Relaxed structures from a DFT study of interstitial C near the interface of SiO2 on 4H-SiC(11-20)

They can include metastable forms and reference structures, such as a clean host or a free molecule. Learned potentials proposed many of the starting structures, and made any amorphous part.

A periodic cell (C81H4O57Si106, charge +1, net moment 1 μB), relaxed in r2SCAN:
248
Lattice="10.6618 0 0 0 10.0772 0 0.455 0.5969 26.1351" pbc="T T T"
C 8.096 2.115 0.514
Si 2.806 0.16 0.605
C 2.822 2.08 0.57
C 4.55 7.081 0.643
C 6.415 9.523 0.629
Si 8.116 0.216 0.714
Si 4.568 5.191 0.701
C 10.054 7.223 0.744
Si 6.342 7.627 0.655
C 1.09 9.516 0.749
Si 1.017 2.635 0.756
Si 6.325 2.729 0.756
C 0.932 4.532 0.765
C 6.333 4.601 0.803
Si 9.92 5.355 0.769
Si 1.179 7.671 0.878
Si 9.02 2.732 2.12
Si 0.128 0.175 2.212
Si 5.449 0.152 2.158
C 5.46 2.04 2.246
Si 3.697 2.671 2.168
C 3.685 4.554 2.226
C 7.272 7.11 2.213
Si 3.721 7.715 2.235
Si 9.048 7.773 2.226
C 3.676 9.619 2.18
C 9.018 9.66 2.222
C 0.119 2.058 2.252
C 9.027 4.622 2.255
Si 1.913 5.164 2.273
Si 7.249 5.226 2.292
C 1.986 7.034 2.363
Si 2.803 0.169 3.726
Si 8.13 0.197 3.744
C 2.795 2.062 3.727
C 8.135 2.09 3.708
C 6.361 9.617 3.715
Si 1.014 2.683 3.778
Si 6.353 2.685 3.765
C 1.019 4.564 3.807
C 6.351 4.574 3.801
Si 4.58 5.201 3.766
Si 9.912 5.214 3.789
C 4.614 7.101 3.764
C 9.918 7.115 3.775
Si 1.038 7.721 3.81
Si 6.381 7.733 3.751
C 1.032 9.61 3.751
Si 0.138 0.169 5.288
Si 5.469 0.168 5.263
C 0.132 2.06 5.313
C 5.467 2.061 5.301
Si 3.689 2.686 5.274
Si 9.021 2.694 5.272
C 3.691 4.575 5.309
C 9.022 4.58 5.319
Si 1.917 5.205 5.324
Si 7.245 5.208 5.319
C 1.926 7.1 5.341
C 7.256 7.104 5.299
Si 3.702 7.726 5.293
Si 9.027 7.734 5.298
C 3.694 9.614 5.269
C 9.02 9.625 5.284
Si 2.807 0.169 6.802
Si 8.135 0.173 6.814
C 2.802 2.065 6.822
C 8.132 2.066 6.822
Si 1.025 2.688 6.843
Si 6.354 2.687 6.833
Si 4.583 5.208 6.843
Si 9.914 5.209 6.844
C 4.586 7.102 6.837
C 9.917 7.105 6.839
Si 6.361 7.727 6.824
C 1.029 9.617 6.832
C 6.361 9.614 6.808
C 1.028 4.577 6.866
C 6.356 4.575 6.856
Si 1.031 7.729 6.856
C 3.696 9.617 8.337
Si 5.472 10.245 8.338
C 5.466 2.062 8.377
C 10.798 2.068 8.392
Si 3.691 2.693 8.356
Si 9.02 2.688 8.362
C 3.695 4.578 8.393
C 9.024 4.575 8.382
Si 1.92 5.209 8.395
Si 7.247 5.204 8.381
C 1.92 7.104 8.403
C 7.248 7.099 8.37
Si 3.695 7.727 8.365
Si 9.024 7.728 8.358
C 9.027 9.616 8.354
Si 10.801 10.25 8.362
C 2.8 2.082 9.897
C 8.129 2.059 9.907
Si 1.025 2.7 9.926
Si 6.353 2.682 9.911
C 1.034 4.587 9.949
C 6.359 4.567 9.929
Si 4.586 5.201 9.933
Si 9.915 5.205 9.906
C 4.577 7.088 9.912
C 9.916 7.1 9.898
Si 1.027 7.733 9.923
Si 6.352 7.718 9.893
C 1.037 9.624 9.907
C 6.367 9.608 9.874
Si 8.142 10.244 9.88
Si 2.807 10.264 9.853
C 3.702 9.611 11.339
Si 3.687 2.664 11.447
Si 9.009 2.686 11.439
C 9.031 4.564 11.445
C 7.243 7.08 11.431
Si 9.006 7.722 11.399
Si 3.693 7.752 11.422
C 9.055 9.613 11.41
Si 5.484 10.239 11.396
Si 10.811 10.269 11.428
C 5.46 2.056 11.46
C 10.783 2.075 11.485
C 3.706 4.599 11.514
Si 1.933 5.213 11.488
Si 7.244 5.191 11.458
C 1.906 7.116 11.516
C 2.766 1.904 12.914
C 9.864 7.069 12.935
Si 0.883 7.803 12.932
C 6.456 9.617 12.88
Si 2.841 10.056 12.911
Si 8.173 10.23 12.937
C 8.101 2.051 12.982
Si 1.04 2.653 13.031
Si 6.323 2.651 13.022
C 6.344 4.587 13.036
Si 9.944 5.186 12.959
C 4.574 7.394 13.039
Si 6.404 7.757 12.954
C 1.008 9.64 13.009
C 1.101 4.563 13.05
Si 4.551 5.219 13.114
C 4.054 8.89 14
Si 3.609 2.408 14.431
Si 8.975 2.726 14.438
C 9.043 9.522 14.45
Si 5.556 10.033 14.422
C 5.372 1.855 14.524
C 9.038 4.594 14.476
Si 7.282 5.262 14.513
C 7.263 7.124 14.522
Si 9.016 7.663 14.487
Si 10.711 10.274 14.533
C 10.719 2.063 14.56
C 3.778 4.277 14.619
Si 2.068 4.983 14.626
C 1.408 7.573 14.743
C 2.451 6.773 14.867
H 8.522 9.906 15.336
Si 3.731 7.963 15.505
H 2.916 1.871 15.627
O 0.977 4.968 15.833
O 9.745 6.888 15.793
O 6.26 9.428 15.785
O 5.512 2.475 15.857
O 6.445 4.861 15.858
Si 10.029 5.264 15.911
O 8.473 2.301 15.959
O 0.349 2.468 15.959
Si 5.036 4.071 16.018
Si 6.488 7.811 16.071
O 0.527 9.873 16.065
O 4.97 7.218 16.205
Si 1.324 8.53 16.389
O 2.904 8.892 16.55
Si 9.699 2.771 16.95
O 9.596 4.397 17.219
O 4.347 4.429 17.411
O 7.283 7.539 17.449
O 0.973 7.562 17.618
O 9.725 2.027 18.351
Si 4.457 4.275 19.014
Si 7.183 8.128 18.977
O 5.702 8.801 19.018
O 8.497 9.073 19.123
Si 1.459 7.804 19.166
O 3.059 8.034 19.195
O 3.96 2.812 19.389
O 6.002 4.439 19.429
O 0.545 9.069 19.584
O 3.742 10.409 19.57
O 3.546 5.369 19.75
Si 4.279 8.925 19.785
Si 9.291 2.194 19.909
O 7.735 2.567 20.004
O 1.208 6.507 20.094
O 7.277 7.096 20.202
Si 9.721 9.348 20.168
Si 3.272 1.674 20.273
O 1.674 1.902 20.269
O 9.584 0.796 20.632
Si 6.816 3.724 20.637
O 10.185 3.28 20.693
Si 2.392 5.674 20.847
Si 0.973 2.925 21.313
O 4.504 8.572 21.343
O 1.797 4.306 21.426
O 7.716 4.839 21.359
O 9.623 8.444 21.475
Si 7.19 6.331 21.63
O 5.78 3.171 21.718
O 3.686 1.686 21.829
O 3.03 6.518 22.07
O 5.656 6.349 22.152
Si 4.395 7.335 22.382
Si 4.971 2.163 22.668
O 0.962 2.253 22.793
O 8.108 6.937 22.812
Si 8.934 8.318 22.914
O 5.873 0.887 23.005
O 7.917 9.519 23.22
O 8.056 2.012 23.921
O 4.413 7.906 23.887
Si 7.157 0.657 23.954
O 4.528 2.904 24.018
O 10.027 3.761 24.042
O 10.123 8.252 24.006
Si 0.839 3.109 24.161
O 2.208 3.995 24.325
O 7.582 4.552 24.431
Si 8.63 3.291 24.736
Si 3.629 3.664 25.107
Si 3.962 8.353 25.364
Si 10.303 8.982 25.425
O 6.452 10.501 25.417
O 4.307 5.095 25.516
Si 7.768 5.793 25.491
O 7.451 7.42 25.462
O 0.972 9.953 25.523
O 3.866 9.991 25.463
O 9.15 10.118 25.531
O 0.745 2.442 25.638
H 6.004 2.895 25.729
O 9.377 5.654 25.668
O 2.476 7.74 25.694
H 1.914 5.526 26.029

A periodic cell (C81H4O57Si106, charge -2), relaxed in r2SCAN:
248
Lattice="10.6618 0 0 0 10.0772 0 0.455 0.5969 26.1351" pbc="T T T"
C 8.097 2.124 0.513
Si 2.801 0.166 0.604
C 2.825 2.087 0.569
C 6.415 9.532 0.625
Si 8.116 0.226 0.71
Si 1.019 2.649 0.747
Si 4.568 5.197 0.7
C 4.55 7.089 0.657
C 10.045 7.236 0.731
Si 6.34 7.636 0.659
C 1.078 9.528 0.74
Si 6.327 2.741 0.754
C 0.932 4.548 0.764
C 6.337 4.612 0.799
Si 9.918 5.368 0.767
Si 1.169 7.686 0.876
Si 9.019 2.75 2.124
Si 0.124 0.195 2.211
Si 5.447 0.17 2.159
C 0.121 2.079 2.25
C 5.46 2.06 2.247
Si 3.694 2.687 2.17
C 3.683 4.572 2.225
C 7.27 7.128 2.214
Si 3.717 7.732 2.241
Si 9.046 7.792 2.223
C 3.672 9.637 2.183
C 9.014 9.68 2.223
C 9.027 4.642 2.253
Si 1.91 5.184 2.276
Si 7.248 5.244 2.293
C 1.98 7.056 2.362
Si 2.8 0.195 3.736
C 2.793 2.087 3.728
C 8.134 2.117 3.711
C 6.357 9.644 3.718
Si 8.128 0.224 3.752
Si 1.011 2.709 3.785
Si 6.35 2.71 3.773
C 1.017 4.591 3.808
C 6.349 4.601 3.799
Si 4.576 5.226 3.77
Si 9.909 5.241 3.794
C 4.611 7.127 3.765
C 9.915 7.143 3.769
Si 1.036 7.747 3.815
Si 6.379 7.759 3.756
C 1.027 9.638 3.752
Si 0.135 0.204 5.303
Si 5.466 0.202 5.279
C 0.13 2.095 5.318
C 5.465 2.096 5.305
Si 3.685 2.718 5.285
Si 9.018 2.729 5.289
C 3.688 4.609 5.306
C 9.02 4.616 5.318
Si 1.913 5.238 5.336
Si 7.243 5.243 5.327
C 1.923 7.135 5.338
C 7.254 7.139 5.296
Si 3.7 7.758 5.3
Si 9.026 7.769 5.305
C 3.69 9.648 5.277
C 9.015 9.661 5.29
Si 2.802 0.21 6.827
Si 8.132 0.217 6.839
C 2.798 2.105 6.824
C 8.13 2.111 6.833
C 4.587 7.142 6.828
C 9.916 7.149 6.832
Si 6.362 7.769 6.835
C 1.023 9.659 6.84
C 6.355 9.658 6.818
Si 1.019 2.729 6.865
Si 6.352 2.73 6.852
C 1.025 4.618 6.869
C 6.355 4.619 6.855
Si 4.58 5.247 6.85
Si 9.911 5.252 6.858
Si 1.031 7.769 6.866
Si 5.467 0.218 8.371
Si 10.796 0.222 8.393
C 5.465 2.114 8.385
C 10.794 2.117 8.405
Si 3.686 2.736 8.375
Si 9.017 2.743 8.396
C 3.692 4.623 8.382
C 9.025 4.629 8.382
Si 1.916 5.256 8.419
Si 7.249 5.257 8.396
C 1.922 7.153 8.392
C 7.253 7.152 8.361
Si 3.697 7.773 8.369
Si 9.029 7.78 8.373
C 3.69 9.662 8.354
C 9.018 9.671 8.372
Si 8.132 0.234 9.926
C 2.796 2.115 9.897
C 8.13 2.127 9.936
Si 6.355 2.748 9.942
C 6.364 4.634 9.929
Si 4.585 5.258 9.931
Si 9.915 5.266 9.931
C 4.594 7.152 9.882
C 9.923 7.163 9.883
Si 1.032 7.782 9.938
Si 6.37 7.781 9.906
C 1.021 9.677 9.925
C 6.357 9.673 9.899
Si 2.799 10.299 9.901
Si 1.019 2.75 9.966
C 1.032 4.637 9.961
Si 3.681 2.746 11.439
C 7.282 7.168 11.418
Si 3.701 7.773 11.417
Si 9.055 7.805 11.432
C 3.693 9.666 11.412
Si 5.46 10.319 11.444
C 5.463 2.131 11.476
C 10.789 2.147 11.521
Si 9.019 2.765 11.502
C 3.691 4.624 11.458
C 9.047 4.643 11.453
Si 1.925 5.272 11.533
Si 7.272 5.27 11.475
C 1.931 7.164 11.463
C 9.018 9.698 11.452
Si 10.794 10.321 11.487
C 2.749 2.104 12.908
C 4.641 7.106 12.873
C 9.963 7.182 12.905
Si 6.379 7.812 12.932
Si 2.781 10.303 12.943
Si 6.361 2.762 13.05
C 6.372 4.638 13.006
Si 4.606 5.226 13.003
Si 9.962 5.32 13.013
Si 1.069 7.801 13.035
C 1.016 9.681 13.008
C 6.337 9.707 12.958
Si 8.123 10.283 13.033
C 8.134 2.151 13.073
Si 1.028 2.793 13.095
C 1.09 4.694 13.14
Si 3.588 2.68 14.432
Si 3.85 7.754 14.377
C 3.757 9.608 14.381
Si 9.032 2.941 14.544
C 9.007 4.854 14.525
Si 7.247 5.392 14.515
C 7.21 7.235 14.457
Si 9.05 7.568 14.525
C 9.015 9.514 14.49
Si 5.472 10.291 14.54
Si 10.693 10.252 14.525
C 5.371 2.104 14.553
C 10.738 2.084 14.604
C 3.769 4.574 14.577
C 2.07 7.299 14.582
Si 2.029 5.399 14.737
C 9.596 6.021 15.438
H 8.535 9.894 15.401
H 2.897 2.201 15.637
O 3.055 9.743 15.647
O 4.739 7.369 15.722
O 6.199 9.545 15.813
O 5.529 2.752 15.859
O 6.404 5.106 15.89
Si 6.291 7.892 15.945
O 0.556 9.525 15.892
O 0.472 2.378 15.998
Si 4.992 4.329 16.005
Si 1.889 8.607 15.998
O 8.578 2.509 16.074
O 1.441 5.01 16.191
Si 10.643 5.579 16.804
Si 9.891 2.743 17.036
O 6.927 7.535 17.398
O 2.169 8.09 17.449
O 4.331 4.562 17.451
O 10.068 4.239 17.579
O 10.896 6.732 17.871
O 9.755 1.826 18.346
Si 1.396 7.524 18.838
Si 7.015 8.097 18.93
Si 4.479 4.155 19.001
O 5.584 8.833 19.118
O 8.389 8.957 19.063
O 4.091 2.604 19.215
O 0.469 8.817 19.347
O 6.038 4.314 19.4
O 3.026 7.71 19.563
O 3.485 10.231 19.632
Si 9.329 2.023 19.892
O 3.569 5.062 19.946
Si 4.143 8.791 19.886
O 7.779 2.453 20.038
O 1.193 6.339 20.045
Si 9.719 9.157 20.006
Si 3.28 1.617 20.188
O 1.723 2.026 20.227
O 7.141 7.036 20.152
O 9.624 0.6 20.562
Si 6.881 3.656 20.609
O 10.153 3.125 20.743
Si 2.369 5.651 20.873
Si 0.977 2.937 21.329
O 7.737 4.821 21.32
O 9.607 8.326 21.391
O 4.535 8.576 21.463
O 1.686 4.347 21.588
Si 7.147 6.297 21.586
O 3.736 1.702 21.745
O 5.868 3.148 21.748
O 3.024 6.466 22.135
O 5.639 6.276 22.184
Si 4.385 7.283 22.409
Si 4.987 2.155 22.628
O 0.992 2.203 22.808
O 8.05 6.94 22.782
Si 8.93 8.296 22.829
O 5.859 0.869 23.019
O 7.95 9.528 23.184
Si 7.164 0.639 23.93
O 8.051 2.005 23.929
O 4.441 7.835 23.94
O 4.51 2.886 23.99
O 10.034 3.746 24.038
O 10.098 8.255 23.971
Si 0.851 3.092 24.144
O 2.205 3.996 24.352
O 7.589 4.552 24.432
Si 8.634 3.287 24.725
Si 3.639 3.657 25.09
Si 3.966 8.345 25.372
Si 10.294 8.98 25.389
O 6.46 10.486 25.404
O 4.32 5.085 25.518
Si 7.77 5.802 25.481
O 7.452 7.429 25.469
O 0.966 9.952 25.51
O 3.865 9.986 25.47
O 9.15 10.123 25.53
O 0.745 2.446 25.64
H 6.007 2.899 25.728
O 9.38 5.662 25.661
O 2.473 7.746 25.703
H 1.913 5.538 26.027

A periodic cell (C81H4O57Si106, charge +2), relaxed in HSE06:
248
Lattice="10.6618 0 0 0 10.0772 0 0.455 0.5969 26.1351" pbc="T T T"
C 8.104 2.108 0.541
Si 2.805 0.146 0.627
C 2.833 2.069 0.584
C 6.415 9.516 0.631
Si 8.116 0.206 0.734
Si 4.574 5.185 0.739
C 4.555 7.07 0.685
Si 6.344 7.616 0.677
Si 1.028 2.626 0.764
Si 6.331 2.72 0.779
C 0.936 4.522 0.785
C 6.335 4.589 0.836
Si 9.924 5.345 0.796
C 10.055 7.213 0.762
C 1.085 9.506 0.761
Si 1.179 7.662 0.903
Si 9.022 2.72 2.137
Si 5.449 0.139 2.169
Si 0.128 0.163 2.225
Si 3.7 2.657 2.182
C 7.275 7.1 2.235
Si 9.049 7.763 2.242
C 3.676 9.607 2.205
C 9.018 9.649 2.243
C 0.121 2.046 2.26
C 5.462 2.026 2.266
C 3.685 4.54 2.253
C 9.028 4.61 2.278
Si 1.914 5.151 2.288
Si 7.253 5.216 2.315
Si 3.721 7.705 2.26
C 1.988 7.02 2.385
Si 2.8 0.156 3.745
C 2.793 2.047 3.74
C 8.133 2.077 3.723
C 6.358 9.604 3.734
Si 8.127 0.185 3.758
Si 1.013 2.668 3.783
Si 6.352 2.671 3.778
C 1.016 4.549 3.82
C 6.349 4.56 3.82
Si 4.58 5.188 3.781
Si 9.913 5.202 3.803
C 4.616 7.087 3.787
C 9.918 7.102 3.792
Si 1.036 7.708 3.821
Si 6.381 7.721 3.765
C 1.029 9.597 3.768
Si 0.132 0.155 5.296
Si 5.463 0.155 5.277
C 0.126 2.044 5.319
C 5.461 2.046 5.315
Si 3.685 2.67 5.279
Si 9.016 2.68 5.278
C 3.687 4.559 5.319
C 9.018 4.566 5.33
Si 1.916 5.189 5.325
Si 7.244 5.195 5.327
C 1.926 7.084 5.349
C 7.255 7.09 5.315
Si 3.701 7.711 5.303
Si 9.023 7.721 5.308
C 3.689 9.599 5.296
C 9.014 9.611 5.303
Si 8.125 0.16 6.825
C 2.793 2.046 6.828
C 8.123 2.051 6.831
Si 1.017 2.67 6.838
Si 6.348 2.672 6.838
Si 4.58 5.191 6.839
Si 9.911 5.194 6.843
C 4.586 7.085 6.848
Si 1.027 7.713 6.848
Si 6.358 7.714 6.831
C 1.022 9.599 6.847
C 6.351 9.601 6.832
Si 2.798 10.231 6.823
C 1.021 4.558 6.862
C 6.352 4.561 6.864
C 9.915 7.09 6.851
C 5.455 2.047 8.386
C 10.784 2.047 8.387
Si 3.681 2.669 8.352
Si 9.009 2.673 8.359
C 3.689 4.558 8.386
C 9.018 4.56 8.381
Si 1.916 5.186 8.373
Si 7.244 5.192 8.376
C 1.923 7.081 8.388
C 7.247 7.087 8.381
Si 3.696 7.71 8.363
Si 9.018 7.715 8.361
C 3.685 9.596 8.379
C 9.013 9.602 8.376
Si 5.46 10.232 8.358
Si 10.787 10.235 8.364
C 2.786 2.043 9.894
C 8.112 2.047 9.909
Si 1.011 2.667 9.906
Si 6.34 2.671 9.911
C 1.024 4.556 9.92
C 6.356 4.559 9.925
Si 4.585 5.187 9.903
Si 9.91 5.186 9.891
C 4.587 7.081 9.911
C 9.915 7.084 9.908
Si 1.019 7.715 9.873
Si 6.359 7.714 9.895
C 1.017 9.599 9.924
C 6.344 9.601 9.914
Si 2.795 10.229 9.899
Si 8.118 10.233 9.892
Si 3.671 2.663 11.408
Si 8.991 2.669 11.431
C 9.025 4.557 11.433
Si 1.927 5.169 11.43
Si 7.249 5.185 11.44
C 1.931 7.079 11.434
C 7.26 7.083 11.442
Si 3.708 7.709 11.418
Si 9.019 7.718 11.411
C 9.007 9.6 11.444
Si 5.456 10.242 11.437
Si 10.769 10.244 11.43
C 10.758 2.041 11.463
C 5.443 2.054 11.471
C 3.697 4.556 11.455
C 3.685 9.586 11.464
Si 0.935 7.79 12.786
C 2.733 2.009 12.895
Si 9.928 5.187 12.933
C 4.622 7.046 12.947
C 8.085 2.038 12.982
Si 0.994 2.659 12.978
Si 6.335 2.681 13.008
C 1.047 4.526 12.968
C 6.379 4.57 13.009
Si 4.599 5.138 12.993
C 9.933 7.081 12.974
Si 6.408 7.736 12.956
C 1.003 9.612 13.03
C 6.33 9.616 12.977
Si 2.781 10.227 12.973
Si 8.109 10.218 12.974
C 2.118 6.819 14.298
Si 3.599 2.537 14.407
Si 8.962 2.748 14.424
C 10.703 2.091 14.52
C 9.029 4.625 14.463
Si 1.99 4.969 14.49
Si 7.277 5.302 14.491
C 7.273 7.166 14.518
Si 9.038 7.693 14.519
Si 4.021 7.774 14.475
C 9.023 9.545 14.476
C 3.741 9.595 14.536
Si 10.679 10.299 14.506
C 5.389 2.029 14.551
C 3.755 4.423 14.557
Si 5.524 10.237 14.556
C 1.962 7.767 15.069
H 8.511 9.915 15.373
H 2.885 2.118 15.622
O 5.516 2.664 15.842
O 6.402 5.019 15.837
O 0.997 5.078 15.752
O 9.776 6.937 15.813
O 4.792 7.326 15.824
O 6.251 9.487 15.819
O 0.359 2.526 15.882
Si 10.038 5.316 15.882
O 3.244 9.859 15.895
O 8.492 2.343 15.954
Si 4.997 4.231 16
Si 6.372 7.854 16.028
O 0.598 9.931 15.999
Si 1.886 9.086 16.348
Si 9.735 2.818 16.918
O 9.653 4.441 17.187
O 4.328 4.571 17.4
O 7.016 7.545 17.465
O 1.748 8.091 17.554
O 9.797 2.073 18.308
Si 4.519 4.302 18.989
Si 7.219 8.168 18.981
O 8.664 8.914 19.013
Si 1.765 7.975 19.188
O 5.894 9.082 19.185
O 4.034 2.817 19.29
O 6.074 4.43 19.361
O 3.352 8.071 19.435
O 0.671 9.089 19.58
O 3.756 10.464 19.682
O 3.647 5.34 19.818
Si 9.334 2.194 19.866
O 1.367 6.578 19.882
O 7.785 2.581 19.959
Si 4.486 9.082 19.98
Si 9.813 9.305 20.114
O 7.244 7.116 20.182
Si 3.325 1.788 20.286
O 1.739 2.055 20.254
O 9.601 0.76 20.51
Si 6.881 3.747 20.594
O 10.192 3.277 20.682
Si 2.447 5.76 20.806
Si 0.994 3.036 21.308
O 7.757 4.882 21.31
O 1.728 4.468 21.418
O 9.68 8.472 21.463
O 4.71 8.707 21.523
Si 7.199 6.356 21.614
O 5.863 3.206 21.695
O 3.729 1.847 21.837
O 3.058 6.664 22
O 5.671 6.351 22.153
Si 4.453 7.38 22.424
Si 5.037 2.25 22.681
O 0.999 2.342 22.772
O 8.12 6.986 22.773
Si 8.961 8.355 22.894
O 5.901 0.955 23.029
O 7.945 9.556 23.205
Si 7.182 0.675 23.971
O 8.093 2.017 23.963
O 4.586 2.987 24.027
O 4.432 7.848 23.956
O 10.128 8.27 24.008
O 10.043 3.774 24.077
Si 0.861 3.139 24.173
O 2.233 4.012 24.354
O 7.594 4.548 24.465
Si 8.652 3.299 24.774
Si 3.651 3.677 25.13
Si 3.965 8.333 25.41
Si 10.306 8.974 25.44
O 6.475 10.492 25.429
Si 7.769 5.783 25.529
O 7.447 7.402 25.49
O 3.876 9.969 25.498
O 0.772 2.441 25.635
O 4.308 5.104 25.562
O 0.972 9.942 25.558
O 9.152 10.104 25.558
O 9.376 5.641 25.704
O 2.477 7.73 25.726
H 6.01 2.885 25.752
H 1.914 5.521 26.05

A periodic cell (C81H4O57Si106, charge +2), relaxed in HSE06:
248
Lattice="10.6618 0 0 0 10.0772 0 0.455 0.5969 26.1351" pbc="T T T"
C 8.103 2.108 0.541
Si 2.805 0.146 0.627
C 2.833 2.069 0.584
C 6.414 9.516 0.631
Si 8.116 0.206 0.733
Si 4.574 5.185 0.74
C 4.555 7.07 0.685
Si 6.344 7.616 0.677
Si 1.028 2.626 0.764
Si 6.331 2.72 0.779
C 0.936 4.522 0.785
C 6.335 4.589 0.836
Si 9.924 5.345 0.796
C 10.055 7.213 0.762
C 1.085 9.506 0.761
Si 1.179 7.662 0.903
Si 9.022 2.72 2.137
Si 5.449 0.139 2.169
Si 0.128 0.163 2.225
Si 3.7 2.657 2.182
C 7.274 7.099 2.235
Si 9.049 7.763 2.242
C 3.675 9.607 2.205
C 9.018 9.649 2.243
C 0.121 2.045 2.26
C 5.461 2.026 2.266
C 3.685 4.54 2.253
C 9.028 4.61 2.278
Si 1.914 5.151 2.288
Si 7.253 5.216 2.315
Si 3.721 7.705 2.26
C 1.988 7.02 2.385
Si 2.8 0.156 3.745
C 2.793 2.047 3.74
C 8.133 2.076 3.723
C 6.358 9.604 3.734
Si 8.127 0.185 3.758
Si 1.013 2.668 3.783
Si 6.352 2.671 3.778
C 1.016 4.548 3.82
C 6.349 4.56 3.82
Si 4.58 5.188 3.781
Si 9.913 5.202 3.803
C 4.615 7.087 3.787
C 9.918 7.102 3.792
Si 1.036 7.708 3.821
Si 6.381 7.721 3.765
C 1.029 9.597 3.768
Si 0.132 0.155 5.296
Si 5.463 0.155 5.276
C 0.126 2.044 5.319
C 5.461 2.046 5.315
Si 3.685 2.67 5.279
Si 9.016 2.68 5.278
C 3.687 4.559 5.319
C 9.018 4.566 5.33
Si 1.915 5.189 5.325
Si 7.244 5.195 5.327
C 1.926 7.084 5.349
C 7.255 7.09 5.315
Si 3.7 7.711 5.303
Si 9.023 7.721 5.308
C 3.689 9.599 5.296
C 9.014 9.611 5.303
Si 8.125 0.159 6.825
C 2.793 2.046 6.828
C 8.123 2.051 6.83
Si 1.017 2.67 6.838
Si 6.348 2.672 6.838
Si 4.581 5.191 6.839
Si 9.91 5.194 6.843
C 4.586 7.085 6.848
Si 1.027 7.713 6.848
Si 6.358 7.714 6.831
C 1.022 9.599 6.847
C 6.351 9.601 6.832
Si 2.798 10.231 6.823
C 1.021 4.558 6.862
C 6.352 4.56 6.864
C 9.915 7.09 6.851
C 5.455 2.047 8.386
C 10.784 2.047 8.387
Si 3.681 2.669 8.352
Si 9.009 2.673 8.359
C 3.689 4.558 8.385
C 9.018 4.56 8.381
Si 1.916 5.186 8.373
Si 7.244 5.192 8.376
C 1.923 7.081 8.388
C 7.247 7.087 8.38
Si 3.696 7.71 8.363
Si 9.018 7.714 8.361
C 3.685 9.596 8.379
C 9.013 9.601 8.376
Si 5.46 10.232 8.358
Si 10.787 10.234 8.364
C 2.786 2.042 9.894
C 8.112 2.046 9.909
Si 1.011 2.666 9.906
Si 6.34 2.671 9.911
C 1.024 4.556 9.92
C 6.356 4.559 9.925
Si 4.585 5.186 9.903
Si 9.91 5.186 9.891
C 4.587 7.081 9.911
C 9.916 7.084 9.908
Si 1.019 7.715 9.873
Si 6.359 7.714 9.895
C 1.017 9.598 9.924
C 6.344 9.601 9.914
Si 2.795 10.229 9.899
Si 8.118 10.233 9.892
Si 3.671 2.663 11.408
Si 8.991 2.668 11.431
C 9.025 4.556 11.432
Si 1.927 5.169 11.429
Si 7.249 5.185 11.44
C 1.931 7.078 11.433
C 7.26 7.082 11.442
Si 3.708 7.709 11.418
Si 9.019 7.718 11.411
C 9.007 9.599 11.444
Si 5.456 10.241 11.437
Si 10.769 10.244 11.43
C 10.758 2.041 11.463
C 5.443 2.054 11.471
C 3.697 4.556 11.455
C 3.684 9.585 11.464
Si 0.936 7.79 12.785
C 2.733 2.008 12.895
Si 9.928 5.187 12.933
C 4.622 7.046 12.947
C 8.085 2.037 12.982
Si 0.994 2.659 12.977
Si 6.335 2.68 13.008
C 1.047 4.526 12.967
C 6.379 4.57 13.009
Si 4.599 5.138 12.992
C 9.933 7.08 12.974
Si 6.408 7.735 12.956
C 1.003 9.611 13.03
C 6.33 9.616 12.978
Si 2.781 10.226 12.973
Si 8.109 10.218 12.974
C 2.117 6.821 14.297
Si 3.598 2.537 14.407
Si 8.963 2.748 14.424
C 10.704 2.091 14.52
C 9.029 4.625 14.463
Si 1.99 4.97 14.488
Si 7.277 5.301 14.49
C 7.273 7.165 14.518
Si 9.038 7.693 14.518
Si 4.021 7.774 14.475
C 9.023 9.544 14.476
C 3.741 9.595 14.537
Si 10.679 10.299 14.506
C 5.388 2.028 14.551
C 3.755 4.423 14.557
Si 5.524 10.236 14.557
C 1.962 7.767 15.071
H 8.511 9.915 15.372
H 2.885 2.118 15.622
O 5.515 2.664 15.842
O 6.402 5.018 15.837
O 0.997 5.078 15.751
O 9.776 6.936 15.813
O 4.792 7.325 15.824
O 6.251 9.486 15.819
O 0.36 2.525 15.882
Si 10.038 5.316 15.882
O 3.244 9.859 15.895
O 8.492 2.342 15.954
Si 4.997 4.231 16
Si 6.372 7.853 16.028
O 0.598 9.93 15.999
Si 1.886 9.087 16.349
Si 9.735 2.817 16.918
O 9.653 4.44 17.187
O 4.328 4.572 17.399
O 7.017 7.543 17.464
O 1.748 8.092 17.555
O 9.796 2.071 18.307
Si 4.519 4.306 18.988
Si 7.221 8.165 18.98
O 8.665 8.912 19.012
Si 1.764 7.978 19.19
O 5.897 9.079 19.184
O 4.021 2.828 19.293
O 6.074 4.426 19.359
O 3.351 8.079 19.437
O 0.67 9.091 19.581
O 3.772 10.472 19.683
O 3.654 5.353 19.815
Si 9.335 2.193 19.866
O 1.369 6.579 19.883
O 7.786 2.58 19.96
Si 4.49 9.083 19.981
Si 9.812 9.305 20.115
O 7.245 7.114 20.182
Si 3.324 1.789 20.289
O 1.735 2.043 20.257
O 9.599 0.76 20.511
Si 6.881 3.746 20.594
O 10.194 3.277 20.68
Si 2.451 5.76 20.804
Si 0.996 3.033 21.306
O 7.757 4.88 21.31
O 1.737 4.462 21.408
O 9.678 8.471 21.463
O 4.713 8.706 21.524
Si 7.2 6.354 21.615
O 5.862 3.206 21.694
O 3.727 1.85 21.84
O 3.058 6.663 22.002
O 5.672 6.35 22.154
Si 4.454 7.38 22.424
Si 5.036 2.25 22.681
O 0.998 2.344 22.773
O 8.121 6.984 22.773
Si 8.96 8.355 22.895
O 5.9 0.955 23.029
O 7.944 9.555 23.205
Si 7.181 0.674 23.971
O 8.092 2.016 23.963
O 4.587 2.988 24.028
O 4.432 7.848 23.957
O 10.127 8.27 24.008
O 10.043 3.774 24.077
Si 0.86 3.14 24.173
O 2.233 4.013 24.353
O 7.594 4.548 24.465
Si 8.652 3.298 24.775
Si 3.651 3.678 25.13
Si 3.965 8.333 25.41
Si 10.305 8.974 25.44
O 6.474 10.492 25.429
Si 7.769 5.782 25.529
O 7.446 7.402 25.49
O 3.876 9.969 25.498
O 0.772 2.441 25.635
O 4.307 5.105 25.563
O 0.972 9.943 25.558
O 9.152 10.104 25.558
O 9.376 5.641 25.704
O 2.477 7.73 25.726
H 6.01 2.885 25.752
H 1.914 5.521 26.05
